Relaxed structures: BiTeI on BiOI

In the stack, the two sheets are strained by up to about 3% to share a cell.

The stack (Bi36I36O24Te12), relaxed in r2SCAN+rVV10:
108
Lattice="12.8374 0 0 4.6916 15.1125 0 0 0 27.6858" pbc="T T F"
I 10.893 0.629 7.021
I 7.005 1.889 7.021
I 3.117 3.148 7.021
I 12.067 4.408 7.021
I 8.177 5.667 7.02
I 4.289 6.926 7.021
I 13.24 8.186 7.021
I 9.351 9.446 7.02
I 5.462 10.704 7.02
I 14.412 11.964 7.021
I 10.524 13.224 7.02
I 6.636 14.483 7.02
Bi 4.473 0.628 8.867
Bi 0.586 1.888 8.867
Bi 9.536 3.149 8.868
Bi 5.648 4.408 8.867
Bi 1.759 5.667 8.868
Bi 10.708 6.927 8.868
Bi 6.822 8.187 8.867
Bi 2.934 9.446 8.867
Bi 11.88 10.705 8.868
Bi 7.993 11.964 8.868
Bi 4.106 13.223 8.867
Bi 13.054 14.482 8.868
O 6.419 0.002 10.06
O 2.533 1.26 10.057
O 8.948 1.259 10.099
O 5.063 2.518 10.101
O 11.48 2.517 10.054
O 1.175 3.777 10.097
O 7.59 3.778 10.058
O 3.704 5.038 10.059
O 10.121 5.039 10.096
O 6.232 6.298 10.1
O 12.653 6.298 10.055
O 2.345 7.556 10.1
O 8.762 7.557 10.056
O 4.875 8.814 10.059
O 11.295 8.818 10.097
O 7.406 10.076 10.098
O 13.826 10.075 10.059
O 9.937 11.337 10.058
O 16.354 11.333 10.1
O 6.05 12.593 10.057
O 12.468 12.594 10.101
O 8.582 13.853 10.099
O 14.999 13.851 10.058
O 4.692 15.11 10.097
Bi 10.892 0.627 11.289
Bi 7.002 1.887 11.29
Bi 3.118 3.148 11.29
Bi 12.067 4.408 11.287
Bi 8.176 5.668 11.289
Bi 4.292 6.929 11.291
Bi 13.242 8.187 11.289
Bi 9.35 9.447 11.293
Bi 5.464 10.706 11.295
Bi 14.413 11.964 11.291
Bi 10.522 13.222 11.294
Bi 6.636 14.482 11.294
I 0.591 1.872 13.11
I 9.55 3.159 13.109
I 5.65 4.412 13.149
I 14.581 5.654 13.126
I 10.697 6.938 13.105
I 6.819 8.197 13.143
I 11.87 10.71 13.14
I 7.991 11.966 13.145
I 4.118 13.214 13.135
I 13.067 14.488 13.143
I 4.476 0.625 13.15
I 15.763 9.44 13.151
I 4.675 2.671 16.872
I 8.947 2.661 16.904
I 13.234 2.688 16.901
I 6.928 6.439 16.873
I 11.214 6.438 16.906
I 2.658 6.461 16.889
I 4.893 10.233 16.859
I 9.169 10.219 16.86
I 13.454 10.225 16.876
I 7.123 14.012 16.856
I 11.396 14.001 16.869
I 15.676 14.015 16.878
Bi 0.314 0.167 18.977
Bi 4.593 0.169 18.97
Bi 8.871 0.171 18.978
Bi 2.557 3.947 18.98
Bi 6.833 3.949 18.978
Bi 11.116 3.949 18.986
Bi 4.795 7.724 18.975
Bi 9.074 7.727 18.978
Bi 13.357 7.727 18.981
Bi 7.038 11.501 18.969
Bi 11.318 11.505 18.973
Bi 15.596 11.502 18.973
Te 2.459 1.447 20.704
Te 6.734 1.446 20.705
Te 11.017 1.442 20.706
Te 4.702 5.23 20.706
Te 8.977 5.227 20.707
Te 13.262 5.226 20.708
Te 6.948 9.008 20.704
Te 11.225 9.004 20.704
Te 15.507 9.006 20.704
Te 4.912 12.781 20.701
Te 9.189 12.781 20.701
Te 13.467 12.776 20.703
